Crystal record: Ca3WN3 (P63/m)

The starting structure is a guess, made by putting other elements into another crystal's structure, and relaxing or resizing it with learned potentials.

We optimised the atoms and lattice with plane-wave PBEsol in our DFT code, keeping the symmetry. We then ran the hybrid HSE06 (our DFT code) on the result. For comparison we relaxed it with the machine-learned potential PET-MAD-S 1.6.

Computing times, on virtual CPUs of a shared AMD EPYC server
Method | k-points | One run
PBEsol (our DFT code) | 5×5×7 | 28 s on 1 CPU
r2SCAN (our DFT code) | 5×5×7 | 25 s on 1 CPU
OFR2 (VASP) | 5×5×7 | not given
HSE06 (our DFT code) | 5×5×7 | 57 s on 8 CPUs
PET-MAD-S 1.6 | n/a | under 1 s on 1 CPU
One run is the wall time to compute the 14-atom cell from scratch, at fixed geometry with those k-points, plus any analysis of its bands, orbitals and charges, which differs between methods.

HSE06 tends to make a metal's bands too wide and its moments too large, so a GGA is often nearer to measurement. The density of states is a broadened average over interpolated bands, and can be 20% or more from the value at the Fermi level itself.

The crystal is hexagonal (P63/m). Its primitive cell in fractional coordinates:
a, b, c = 7.428, 7.428, 5.016 Å; α, β, γ = 90°, 90°, 120°
N 0.1096 0.7134 0.25
N 0.8904 0.2866 0.75
N 0.3962 0.1096 0.75
N 0.6038 0.8904 0.25
N 0.2866 0.3962 0.25
N 0.7134 0.6038 0.75
Ca 0.3505 0.1013 0.25
Ca 0.6495 0.8987 0.75
Ca 0.2492 0.3505 0.75
Ca 0.7508 0.6495 0.25
Ca 0.8987 0.2492 0.25
Ca 0.1013 0.7508 0.75
W 0.3333 0.6667 0.25
W 0.6667 0.3333 0.75

Formation energy (eV/atom): PBEsol gives −0.936, PET-MAD-S 1.6 gives −1.089
Volume per atom (Å³): PBEsol gives 17.12, PET-MAD-S 1.6 gives 17.20
Bulk modulus (GPa): PBEsol gives 71, PET-MAD-S 1.6 gives 61
Density of states within 0.4 eV of E_F (states/eV per atom): PBEsol gives 0.51, HSE06 gives 0.31
Shear modulus (GPa): PBEsol gives 34, PET-MAD-S 1.6 gives 25
Debye temperature from elasticity (K): PBEsol gives 346, PET-MAD-S 1.6 gives 293

It has no band gap in PBEsol. It has none in HSE06 either.

At 0 K, PBEsol finds no imaginary vibration at the zone centre.